Relaxed structures from a DFT study of these cases:
- dimethylbis(methylcyclopentadienyl)hafnium adsorbed on a full inhibitor layer of bis(dimethylamino)dimethylsilane (bound by SiMe2(NMe2)2 + H* → SiC4H12N* + C2H7N; 2.1 per nm²) on amorphous SiO2 with 4.1 OH per nm²
- the reaction O-H* + Hf(MeCp)2Me2 → O-Hf(MeCp)2Me* + CH4 (Hf(MeCp)2Me2 = dimethylbis(methylcyclopentadienyl)hafnium) at a full inhibitor layer of bis(dimethylamino)dimethylsilane (bound by SiMe2(NMe2)2 + H* → SiC4H12N* + C2H7N; 2.1 per nm²) on amorphous SiO2 with 4.1 OH per nm²
- the reaction O-[C4H12NSi]* + Hf(MeCp)2Me2 → O-Hf(MeCp)2Me* + [C4H12NSi]Me (Hf(MeCp)2Me2 = dimethylbis(methylcyclopentadienyl)hafnium) at a full inhibitor layer of bis(dimethylamino)dimethylsilane (bound by SiMe2(NMe2)2 + H* → SiC4H12N* + C2H7N; 2.1 per nm²) on amorphous SiO2 with 4.1 OH per nm²
- dimethylbis(methylcyclopentadienyl)hafnium adsorbed on a full inhibitor layer of bis(dimethylamino)dimethylsilane (bound by SiMe2(NMe2)2 + H* → SiC4H12N* + C2H7N; 2.1 per nm²), less one molecule per cell, on amorphous SiO2 with 4.1 OH per nm²
- the reaction O-H* + Hf(MeCp)2Me2 → O-Hf(MeCp)2Me* + CH4 (Hf(MeCp)2Me2 = dimethylbis(methylcyclopentadienyl)hafnium) at a full inhibitor layer of bis(dimethylamino)dimethylsilane (bound by SiMe2(NMe2)2 + H* → SiC4H12N* + C2H7N; 2.1 per nm²), less one molecule per cell, on amorphous SiO2 with 4.1 OH per nm²
- the reaction O-[C4H12NSi]* + Hf(MeCp)2Me2 → O-Hf(MeCp)2Me* + [C4H12NSi]Me (Hf(MeCp)2Me2 = dimethylbis(methylcyclopentadienyl)hafnium) at a full inhibitor layer of bis(dimethylamino)dimethylsilane (bound by SiMe2(NMe2)2 + H* → SiC4H12N* + C2H7N; 2.1 per nm²), less one molecule per cell, on amorphous SiO2 with 4.1 OH per nm²

They can include metastable forms and reference structures, such as a clean host or a free molecule. Learned potentials proposed many of the starting structures, and made any amorphous part.

A slab (C22H54HfN2O60Si31), relaxed in r2SCAN+rVV10 with the first 34 atoms held:
170
Lattice="12.0481 0 0 -0.1842 12.0409 0 0 0 30" pbc="T T F"
H 6.495 8.504 6
H 1.397 2.37 6.221
H 5.891 4.253 6.189
H 11.44 11.547 6.235
O 0.269 11.591 6.618
O 0.771 2.226 6.933
O 8.161 3.645 7.092
H 10.633 4.226 7.212
Si 6.606 3.958 7.436
Si 6.571 8.685 7.449
Si 0.771 0.764 7.654
O 7.192 10.182 7.744
H 2.94 4.14 7.884
Si 9.444 3.98 8.027
O 5.941 2.668 8.148
O 7.549 7.546 8.092
O 5.076 8.57 8.086
O 2.237 0.405 8.21
O 6.488 5.182 8.481
O 9.145 0.083 8.704
O 11.695 0.874 8.784
O 9.067 5.368 8.81
O 3.884 10.753 8.875
O 9.703 2.679 8.951
Si 7.654 6.183 8.968
Si 7.948 10.878 9.001
Si 3.326 0.06 9.346
Si 10.2 1.178 9.301
Si 4.285 9.267 9.312
O 8.806 9.659 9.647
O 2.968 8.441 9.835
O 6.863 11.426 10.101
O 5.329 9.28 10.562
O 2.308 11.819 10.685
Si 3.018 4.298 9.337
O 3.034 5.895 9.471
O 4.482 1.159 9.665
Si 5.375 2.513 9.669
O 4.384 3.736 9.996
O 1.8 3.621 10.171
O 7.331 6.458 10.526
Si 2.844 7.024 10.581
O 6.581 2.651 10.77
O 10.349 1.065 10.904
Si 9.185 9.49 11.218
O 1.395 6.776 11.275
O 10.662 10.053 11.439
O 11.769 3.196 11.625
O 4.119 7.046 11.6
Si 1.334 3.316 11.698
Si 7.08 11.506 11.699
O 9.014 7.982 11.754
O 9.117 3.127 11.897
Si 4.969 8.406 11.922
O 7.972 0.863 12.005
Si 10.521 2.247 12
Si 7.627 2.429 11.995
Si 7.677 7.085 11.971
Si 2.016 0.313 12.13
O 8.128 10.347 12.108
O 2.046 1.945 12.223
O 0.303 11.902 12.302
O 6.409 7.964 12.513
O 1.703 4.589 12.665
Si 11.448 10.641 12.722
O 5.813 11.408 12.694
Si 1.15 6.127 12.751
O 4.012 9.277 12.882
O 7.976 5.962 13.072
O 0.39 9.426 13.127
O 2.734 11.627 13.257
O 11.697 6.127 13.377
O 10.792 1.71 13.492
O 7.076 2.791 13.472
H 9.397 3.876 13.593
H 5.285 5.338 13.744
O 1.919 7.208 13.708
O 10.381 11.165 13.831
Si 3.369 10.309 13.961
H 7.769 10.198 14.054
Si 1.145 8.551 14.256
Si 5.917 11.375 14.353
O 9.392 4.245 14.487
Si 8.594 5.658 14.546
Si 10.26 0.584 14.561
O 8.687 0.955 14.693
C 4.854 5.114 14.723
H 3.823 5.469 14.715
Si 7.379 1.897 14.831
H 4.839 4.027 14.821
O 7.149 10.416 14.761
O 6.167 0.828 14.943
Si 11.287 6.589 14.918
O 2.278 9.52 14.868
O 4.544 10.775 14.943
O 9.686 6.797 14.952
H 5.9 8.14 14.985
O -0.027 8.023 15.232
H 2.346 3.859 15.438
O 7.452 5.547 15.663
H 2.729 6.867 15.911
H 9.18 9.948 15.915
O 10.909 0.551 16.008
O 11.808 5.565 16.03
Si 5.862 5.942 16.047
C 5.784 7.788 16.011
H 0.957 2.986 16.065
H 7.587 3.727 16.099
O 7.356 2.786 16.164
C 1.771 3.658 16.346
H 4.843 8.184 16.397
H 6.607 8.234 16.576
C 2.312 6.665 16.894
H 2.435 3.133 17.033
H 4.931 3.426 17.036
Si 1.087 5.267 16.982
C 9.371 9.964 16.974
H 0.933 10.631 17.043
H 7.419 0.032 17.134
H 11.326 8.932 17.126
H 1.873 7.592 17.275
H 6.473 10.505 17.343
H 9.752 2.717 17.541
H 3.152 6.405 17.545
N 5.467 5.379 17.612
C 10.498 9.413 17.616
H 1.59 0.163 17.679
H 9.698 5.085 17.794
C 7.192 11.199 17.784
C 5.075 4.022 17.935
C 0.782 11.326 17.877
Hf 10.662 11.898 17.908
H 0.328 2.578 18.025
C 8.527 10.546 17.965
H 8.024 4.682 18.244
C 10.222 2.21 18.37
H 8.619 6.346 18.432
H 11.289 6.84 18.366
H 5.836 3.516 18.545
H 4.138 4.024 18.508
C 8.889 5.292 18.493
C 11.605 2.128 18.621
N 0.533 5.197 18.614
H 5.909 7.209 18.556
H 6.795 11.522 18.748
C 5.586 6.199 18.803
H 1.176 10.834 18.771
C 10.371 9.644 19.006
C 11.936 6.396 19.122
C 9.149 10.315 19.215
C 9.561 1.421 19.338
H 1.877 3.707 19.251
H 4.621 6.267 19.324
H 8.495 1.269 19.408
H 0.616 7.159 19.445
H 9.227 5.05 19.499
H 6.312 5.776 19.508
C 1.361 4.586 19.635
H 1.907 1.09 19.761
C 11.82 1.322 19.768
H 11.082 9.355 19.765
H 2.123 5.28 20.029
H 11.307 6.152 19.985
C 10.55 0.88 20.202
H 8.746 10.629 20.166
C 1.07 1.076 20.459
H 0.741 4.26 20.478
H 1.076 0.112 20.97
H 10.375 0.246 21.058
H 1.25 1.85 21.211

A slab (C21H50HfN2O60Si31), relaxed in r2SCAN+rVV10 with the first 34 atoms held:
165
Lattice="12.0481 0 0 -0.1842 12.0409 0 0 0 30" pbc="T T F"
H 6.495 8.504 6
H 1.397 2.37 6.221
H 5.891 4.253 6.189
H 11.44 11.547 6.236
O 0.269 11.591 6.618
O 0.771 2.226 6.933
O 8.161 3.645 7.092
H 10.633 4.226 7.212
Si 6.606 3.958 7.436
Si 6.571 8.685 7.449
Si 0.771 0.764 7.654
O 7.192 10.182 7.744
H 2.94 4.14 7.884
Si 9.444 3.98 8.027
O 5.941 2.668 8.148
O 7.549 7.546 8.092
O 5.076 8.57 8.086
O 2.237 0.405 8.21
O 6.488 5.182 8.481
O 9.145 0.083 8.704
O 11.695 0.874 8.784
O 9.067 5.368 8.81
O 3.884 10.753 8.875
O 9.703 2.679 8.951
Si 7.654 6.183 8.968
Si 7.948 10.878 9.001
Si 3.326 0.06 9.346
Si 10.2 1.178 9.301
Si 4.285 9.267 9.312
O 8.806 9.659 9.647
O 2.968 8.441 9.835
O 6.863 11.426 10.101
O 5.329 9.28 10.562
O 2.308 11.819 10.685
Si 3.022 4.299 9.336
O 3.041 5.895 9.468
O 4.481 1.159 9.664
Si 5.374 2.511 9.666
O 4.387 3.736 9.997
O 1.805 3.623 10.17
O 7.314 6.466 10.52
Si 2.852 7.023 10.579
O 6.581 2.636 10.764
O 10.343 1.066 10.903
Si 9.182 9.483 11.22
O 1.406 6.781 11.275
O 10.653 10.05 11.465
O 11.761 3.206 11.597
O 4.126 7.043 11.597
Si 1.327 3.317 11.692
O 9.006 7.973 11.75
Si 7.081 11.496 11.702
O 9.103 3.13 11.886
Si 4.965 8.41 11.923
O 7.971 0.853 12.018
Si 10.513 2.263 11.982
Si 7.621 2.42 11.992
Si 7.661 7.086 11.965
Si 2.011 0.311 12.13
O 8.126 10.338 12.111
O 2.032 1.943 12.219
O 0.297 11.898 12.302
O 6.404 7.974 12.52
O 1.688 4.587 12.666
Si 1.147 6.128 12.745
Si 11.438 10.649 12.745
O 5.821 11.384 12.706
O 3.995 9.275 12.877
O 7.94 5.945 13.052
O 0.376 9.431 13.157
O 11.675 6.156 13.321
O 2.724 11.622 13.262
O 10.789 1.742 13.476
O 7.056 2.778 13.463
H 9.381 3.873 13.604
O 1.913 7.193 13.725
H 5.017 5.42 13.864
O 10.383 11.2 13.856
Si 3.36 10.302 13.965
H 7.783 10.171 14.103
Si 1.14 8.538 14.269
Si 5.923 11.351 14.365
O 9.346 4.247 14.495
Si 8.563 5.669 14.527
Si 10.278 0.634 14.567
O 8.704 1.002 14.738
Si 7.36 1.901 14.832
O 7.155 10.401 14.799
H 4.899 3.973 14.858
C 4.764 5.056 14.865
Si 11.258 6.589 14.864
O 9.659 6.817 14.896
O 2.273 9.509 14.88
O 4.542 10.758 14.944
O 6.18 0.802 14.953
H 3.706 5.268 15.026
H 5.815 8.117 15.06
O -0.035 7.997 15.236
O 7.441 5.591 15.664
O 11.756 5.501 15.92
O 10.979 0.655 15.99
H 2.206 3.71 16.004
H 9.217 10.108 16.039
O 7.247 2.821 16.139
H 7.53 3.747 16.092
Si 5.848 5.903 16.11
C 5.691 7.745 16.079
H 2.596 6.717 16.169
H 4.72 8.083 16.446
H 0.778 2.905 16.649
H 6.47 8.23 16.671
C 1.542 3.654 16.872
H 11.637 9.406 16.946
H 4.495 3.597 17.145
C 2.123 6.621 17.148
C 9.54 10.122 17.067
H 10.45 3.171 17.175
Si 0.78 5.325 17.167
H 7.114 11.642 17.277
H 1.735 7.601 17.437
C 10.811 9.744 17.546
H 2.141 3.294 17.71
N 5.627 5.28 17.683
H 10.031 5.804 17.715
H 1.192 11.207 17.727
H 2.919 6.354 17.85
Hf 10.806 0.178 17.943
H 1.477 0.914 17.95
H 8.219 1.937 17.983
C 4.992 4.023 18.014
H 6.653 10.117 18.011
C 10.335 2.617 18.095
C 7.315 10.98 18.121
C 8.748 10.551 18.165
C 0.971 0.008 18.298
H 5.72 3.285 18.375
C 9.161 1.942 18.51
H 6.856 6.772 18.517
N 11.906 5.487 18.601
C 10.504 5.829 18.696
H 4.239 4.166 18.803
C 6.366 5.839 18.8
C 10.818 9.915 18.949
H 0.304 2.721 19.024
H 7.029 11.501 19.036
C 11.335 2.37 19.056
H 10.363 6.837 19.114
H 7.142 5.146 19.153
H 9.974 5.115 19.34
C 9.548 10.395 19.33
H 1.08 11.894 19.341
H 5.699 6.052 19.645
H 11.653 9.725 19.606
C 9.44 1.321 19.751
H 1.577 5.186 19.772
C 0.523 5.46 19.883
C 10.788 1.564 20.09
H 8.737 0.755 20.342
H 9.232 10.611 20.339
H 0.487 6.438 20.385
H 0.059 4.723 20.555
H 0.521 1.098 21.188
C 11.49 1.127 21.334
H 11.164 0.136 21.656
H 11.286 1.819 22.156

A slab (C8H34N2O60Si31), relaxed in r2SCAN+rVV10 with the first 34 atoms held:
135
Lattice="12.0481 0 0 -0.1842 12.0409 0 0 0 27.5" pbc="T T F"
H 6.495 8.504 6
H 1.397 2.37 6.221
H 5.891 4.253 6.189
H 11.44 11.547 6.235
O 0.269 11.591 6.618
O 0.771 2.226 6.933
O 8.161 3.645 7.092
H 10.633 4.226 7.212
Si 6.606 3.958 7.436
Si 6.571 8.685 7.449
Si 0.771 0.764 7.654
O 7.192 10.182 7.743
H 2.94 4.14 7.884
Si 9.444 3.98 8.027
O 5.941 2.668 8.148
O 7.549 7.546 8.092
O 5.076 8.57 8.086
O 2.237 0.405 8.21
O 6.488 5.182 8.481
O 9.145 0.083 8.704
O 11.695 0.874 8.784
O 9.067 5.368 8.81
O 3.884 10.753 8.875
O 9.703 2.679 8.951
Si 7.654 6.183 8.968
Si 7.948 10.878 9
Si 3.326 0.06 9.347
Si 10.2 1.178 9.301
Si 4.285 9.267 9.312
O 8.806 9.659 9.647
O 2.968 8.441 9.835
O 6.863 11.426 10.101
O 5.329 9.28 10.562
O 2.308 11.819 10.685
Si 3.014 4.291 9.332
O 2.997 5.885 9.48
O 4.473 1.164 9.662
Si 5.367 2.514 9.665
O 4.386 3.746 9.992
O 1.806 3.568 10.143
O 7.301 6.466 10.516
Si 2.846 7.025 10.583
O 6.555 2.629 10.78
O 10.348 1.088 10.901
Si 9.196 9.483 11.22
O 1.407 6.8 11.304
O 10.67 10.024 11.52
O 11.75 3.259 11.578
O 4.134 7.034 11.585
Si 1.322 3.301 11.668
O 9.008 7.969 11.723
Si 7.093 11.483 11.707
O 9.064 3.161 11.844
Si 10.484 2.325 11.938
Si 4.967 8.406 11.919
O 7.959 0.853 12.033
Si 7.602 2.419 12.001
Si 7.658 7.098 11.953
Si 2.008 0.276 12.143
O 8.16 10.351 12.108
O 1.976 1.912 12.223
O 0.325 11.801 12.372
O 6.403 7.977 12.518
O 1.756 4.571 12.617
O 5.845 11.318 12.717
Si 1.206 6.107 12.765
Si 11.417 10.597 12.837
O 3.978 9.254 12.87
O 7.958 5.966 13.04
O 2.754 11.612 13.268
O 10.747 1.795 13.423
O 11.767 6.056 13.41
O 0.238 9.331 13.355
O 7.075 2.776 13.484
H 9.225 3.914 13.667
O 1.972 7.173 13.742
O 10.37 11.235 13.918
Si 3.368 10.278 13.97
H 5.408 4.959 14.09
Si 1.157 8.463 14.372
H 7.969 10.345 14.445
Si 5.94 11.311 14.376
Si 10.29 0.702 14.539
H 4.485 3.512 14.503
O 9.259 4.318 14.544
Si 8.567 5.786 14.534
O 8.724 1.017 14.804
C 4.701 4.54 14.809
H 3.772 5.122 14.753
O 6.175 0.786 14.892
Si 7.358 1.895 14.865
H 0.725 2.793 14.878
Si 11.302 6.477 14.94
O 9.742 6.872 14.851
O 2.281 9.495 14.895
O 7.123 10.35 14.903
O 4.555 10.719 14.95
H 4.78 7.489 15.106
H 2.142 3.793 15.203
O 0.13 7.779 15.423
O 7.446 6.008 15.638
C 1.368 3.187 15.669
O 11.155 0.836 15.874
O 11.537 5.294 15.987
H 1.851 2.332 16.147
H 6.554 3.519 16.148
C 5.119 7.538 16.144
O 7.279 2.811 16.163
N 5.279 4.555 16.156
H 5.712 8.448 16.248
H 11.087 1.695 16.39
Si 6.11 6.036 16.575
H 4.314 2.817 16.817
Si 0.306 4.159 16.831
H 4.232 7.637 16.775
C 4.444 3.858 17.129
H 9.447 4.121 17.083
H 3.454 4.31 17.229
N 11.194 3.031 17.509
H 1.828 5.858 17.796
C 9.879 3.547 17.898
H 9.203 2.713 18.099
H 4.929 3.857 18.105
C 1.181 5.075 18.198
H 0.691 1.814 18.282
C 6.629 5.959 18.351
C 11.757 2.191 18.573
H 7.153 5.024 18.564
H 7.316 6.781 18.561
H 11.11 1.327 18.739
H 9.935 4.172 18.801
H 1.784 4.431 18.84
H 0.433 5.568 18.825
H 5.786 6.047 19.039
H 11.857 2.736 19.521

A slab (C22H54HfN2O60Si31), relaxed in r2SCAN+rVV10 with the first 34 atoms held:
170
Lattice="12.0481 0 0 -0.1842 12.0409 0 0 0 30" pbc="T T F"
H 6.495 8.504 6
H 1.397 2.37 6.221
H 5.891 4.253 6.189
H 11.44 11.547 6.235
O 0.269 11.591 6.618
O 0.771 2.226 6.933
O 8.161 3.645 7.092
H 10.633 4.226 7.212
Si 6.606 3.958 7.436
Si 6.571 8.685 7.449
Si 0.771 0.764 7.654
O 7.192 10.182 7.744
H 2.94 4.14 7.884
Si 9.444 3.98 8.027
O 5.941 2.668 8.148
O 7.549 7.546 8.092
O 5.076 8.57 8.086
O 2.237 0.405 8.21
O 6.488 5.182 8.481
O 9.145 0.083 8.704
O 11.695 0.874 8.784
O 9.067 5.368 8.81
O 3.884 10.753 8.875
O 9.703 2.679 8.951
Si 7.654 6.183 8.968
Si 7.948 10.878 9.001
Si 3.326 0.06 9.346
Si 10.2 1.178 9.301
Si 4.285 9.267 9.312
O 8.806 9.659 9.647
O 2.968 8.441 9.835
O 6.863 11.426 10.101
O 5.329 9.28 10.562
O 2.308 11.819 10.685
Si 3.017 4.286 9.327
O 2.989 5.881 9.464
O 4.468 1.166 9.66
Si 5.365 2.513 9.661
O 4.392 3.751 9.993
O 1.817 3.541 10.127
O 7.371 6.406 10.58
Si 2.831 7.017 10.57
O 6.556 2.611 10.767
O 10.367 1.093 10.9
Si 9.204 9.47 11.216
O 1.388 6.759 11.283
O 10.691 9.974 11.52
O 11.76 3.28 11.572
O 4.121 7.026 11.569
O 9.075 3.178 11.734
Si 1.329 3.288 11.653
O 9.011 7.968 11.73
Si 7.107 11.493 11.689
Si 10.48 2.356 11.921
Si 4.945 8.402 11.902
Si 7.644 2.438 11.954
Si 7.663 7.111 12.033
Si 1.988 0.258 12.139
O 7.966 0.858 12.056
O 8.176 10.363 12.099
O 1.947 1.889 12.223
O 0.329 11.736 12.386
O 6.387 8.028 12.484
O 1.815 4.546 12.595
O 5.805 11.315 12.622
Si 1.235 6.072 12.757
O 3.945 9.252 12.842
Si 11.4 10.551 12.855
O 2.74 11.614 13.27
O 10.725 1.813 13.405
O 7.144 2.815 13.443
O 7.916 6.275 13.384
O 11.842 5.932 13.486
O 0.168 9.285 13.467
O 2.006 7.184 13.672
Si 3.344 10.267 13.945
O 10.318 11.235 13.864
H 4.801 2.861 13.997
H 4.304 5.612 13.959
H 5.96 5.057 14.159
H 7.878 10.166 14.189
Si 5.925 11.279 14.263
H 3.143 3.309 14.359
Si 1.181 8.411 14.393
Si 10.305 0.694 14.51
C 5.164 5.628 14.635
C 4.004 2.761 14.734
H 5.485 6.669 14.722
O 7.1 10.298 14.74
O 6.223 0.744 14.788
H 3.731 1.709 14.8
Si 7.367 1.882 14.779
O 9.905 7.035 14.845
O 8.769 1.094 14.877
O 2.292 9.472 14.894
O 4.547 10.735 14.897
H 0.725 3.113 15
Si 11.352 6.395 14.99
Si 8.386 6.459 14.966
O 8.515 4.961 15.545
O 0.297 7.615 15.493
H 7.795 4.314 15.68
O 11.229 0.776 15.807
H 2.093 3.753 15.909
O 7.054 2.83 16.04
C 1.176 3.185 15.995
O 7.652 7.454 16.01
H 6.02 2.995 16.065
N 4.475 3.237 16.054
O 11.358 5.191 16.052
H 2.286 5.851 16.089
H 1.418 2.169 16.3
Si 4.64 4.986 16.29
H 11.064 1.577 16.397
H 10.003 9.685 16.391
H 8.586 10.738 16.375
H 5.414 9.751 16.607
H 3.41 7.039 16.688
C 3.133 5.981 16.761
H 4.266 1.337 16.927
H 7.179 0.011 17.022
C 9.199 10.103 17.01
Si -0.043 4.064 17.058
C 4.132 2.387 17.199
H 9.049 3.65 17.229
H 11.03 7.753 17.302
H 6.571 5.899 17.539
H 3.108 2.523 17.558
N 10.92 2.769 17.567
H 9.429 5.608 17.629
C 5.791 9.561 17.595
C 5.851 5.1 17.713
H 6.423 4.18 17.828
H 2.804 5.799 17.783
Hf 8.03 8.371 17.81
H 9.681 10.746 17.751
C 9.532 2.998 17.947
H 8.992 2.046 17.95
H 4.81 2.606 18.027
H 5.012 7.524 18.005
C 10.366 7.558 18.126
C 6.909 11.862 18.089
H 0.565 1.741 18.335
C 9.531 6.437 18.308
C 5.58 8.377 18.331
H 0.797 5.958 18.439
C 6.572 10.443 18.381
H 6.311 0.481 18.479
H 8.035 0.107 18.559
H 11.062 0.957 18.621
C 11.567 1.927 18.585
C 0.527 4.918 18.616
H 5.339 5.305 18.656
H 9.454 3.439 18.951
H 1.377 4.408 19.077
C 10.161 8.434 19.217
H 11.757 4.92 19.341
H 10.641 9.389 19.357
C 8.809 6.605 19.521
H 11.52 2.383 19.582
H 7.584 4.835 19.56
C 6.241 8.504 19.57
C 6.863 9.773 19.593
C 9.215 7.845 20.072
C 8.014 5.564 20.24
H 6.261 7.769 20.358
H 7.453 10.185 20.399
H 7.206 5.992 20.835
H 8.666 5.025 20.934
H 8.848 8.261 20.999

A slab (C17H39HfNO60Si30), relaxed in r2SCAN+rVV10 with the first 34 atoms held:
148
Lattice="12.0481 0 0 -0.1842 12.0409 0 0 0 30" pbc="T T F"
H 6.495 8.504 6
H 1.397 2.37 6.221
H 5.891 4.253 6.189
H 11.44 11.547 6.235
O 0.269 11.591 6.618
O 0.771 2.226 6.933
O 8.161 3.645 7.092
H 10.633 4.226 7.212
Si 6.606 3.958 7.436
Si 6.571 8.685 7.449
Si 0.771 0.764 7.654
O 7.192 10.182 7.744
H 2.94 4.14 7.884
Si 9.444 3.98 8.027
O 5.941 2.668 8.148
O 7.549 7.546 8.092
O 5.076 8.57 8.086
O 2.237 0.405 8.21
O 6.488 5.182 8.481
O 9.145 0.083 8.704
O 11.695 0.874 8.784
O 9.067 5.368 8.81
O 3.884 10.753 8.875
O 9.703 2.679 8.951
Si 7.654 6.183 8.968
Si 7.948 10.878 9.001
Si 3.326 0.06 9.346
Si 10.2 1.178 9.301
Si 4.285 9.267 9.312
O 8.806 9.659 9.647
O 2.968 8.441 9.835
O 6.863 11.426 10.101
O 5.329 9.28 10.562
O 2.308 11.819 10.685
Si 3.014 4.284 9.327
O 3.007 5.88 9.455
O 4.472 1.162 9.658
Si 5.365 2.512 9.668
O 4.385 3.744 9.992
O 1.805 3.559 10.13
O 7.324 6.429 10.538
Si 2.85 7.016 10.56
O 6.526 2.605 10.811
O 10.334 1.096 10.903
Si 9.189 9.463 11.217
O 1.398 6.792 11.252
O 11.723 3.275 11.538
O 10.667 9.995 11.515
Si 1.292 3.297 11.647
O 4.133 7.017 11.566
O 8.997 7.957 11.733
Si 7.09 11.484 11.701
O 9.027 3.173 11.782
Si 10.445 2.364 11.92
Si 4.959 8.391 11.906
Si 7.6 2.427 12.015
Si 7.654 7.075 11.984
Si 1.988 0.27 12.138
O 7.942 0.848 12.086
O 8.15 10.34 12.101
O 1.933 1.905 12.22
O 0.316 11.771 12.367
O 6.397 7.983 12.506
O 1.722 4.569 12.593
Si 1.18 6.108 12.71
O 5.82 11.301 12.683
O 3.949 9.236 12.841
Si 11.389 10.586 12.836
O 7.942 6.028 13.162
O 11.727 6.093 13.319
O 2.735 11.605 13.268
O 10.719 1.837 13.405
O 0.179 9.324 13.416
O 7.089 2.76 13.523
O 1.953 7.17 13.686
Si 3.345 10.257 13.942
O 10.313 11.253 13.864
H 7.821 10.07 14.093
Si 5.945 11.241 14.332
Si 1.139 8.429 14.369
Si 10.327 0.718 14.51
Si 7.358 1.827 14.842
Si 8.33 6.138 14.751
O 7.203 10.346 14.78
O 6.21 0.701 14.909
O 8.793 1.102 14.918
Si 11.301 6.422 14.877
O 9.773 6.889 14.869
O 2.274 9.463 14.88
O 4.553 10.674 14.913
H 1.719 2.997 14.994
H 2.522 4.551 15.262
O 8.6 4.639 15.298
O 0.165 7.681 15.431
H 5.12 5.153 15.622
O 7.255 6.944 15.615
H 3.95 7.553 15.727
O 11.317 0.772 15.762
C 2.025 3.715 15.758
H 7.88 4.184 15.764
O 11.557 5.124 15.791
H 11.506 1.646 16.223
O 7.095 2.733 16.191
H 2.773 3.238 16.396
C 4.839 5.679 16.523
H 6.253 2.538 16.61
C 4.232 6.949 16.578
Si 0.572 4.307 16.741
H 5.406 9.663 16.84
H 9.817 3.575 17.021
N 11.771 2.885 17.332
H 7.086 9.952 17.298
H 9.551 8.254 17.407
H 9.33 5.589 17.452
Hf 6.611 7.204 17.484
C 6.181 9.397 17.558
H 1.532 6.323 17.726
H 3.392 9.345 17.739
C 10.393 3.061 17.79
C 5.109 5.267 17.845
C 4.071 7.321 17.94
H 1.521 1.973 17.961
H 9.937 2.08 17.958
H 5.57 4.34 18.146
C 1.056 5.429 18.136
C 8.858 6.271 18.141
C 8.986 7.679 18.127
C 0.492 2.099 18.302
H 0.051 1.103 18.397
C 3.332 8.515 18.442
H 5.85 9.74 18.544
H 2.274 8.27 18.574
H 10.337 3.63 18.728
H 0.182 5.748 18.71
C 4.627 6.283 18.721
H 1.772 4.963 18.816
H 7.739 3.791 18.859
C 7.986 5.904 19.195
C 8.2 8.194 19.179
H 0.506 2.568 19.295
H 3.715 8.85 19.406
H 8.076 9.235 19.425
C 7.697 4.518 19.672
H 4.651 6.254 19.8
C 7.571 7.107 19.826
H 6.717 4.451 20.149
H 8.439 4.216 20.417
H 6.904 7.173 20.674
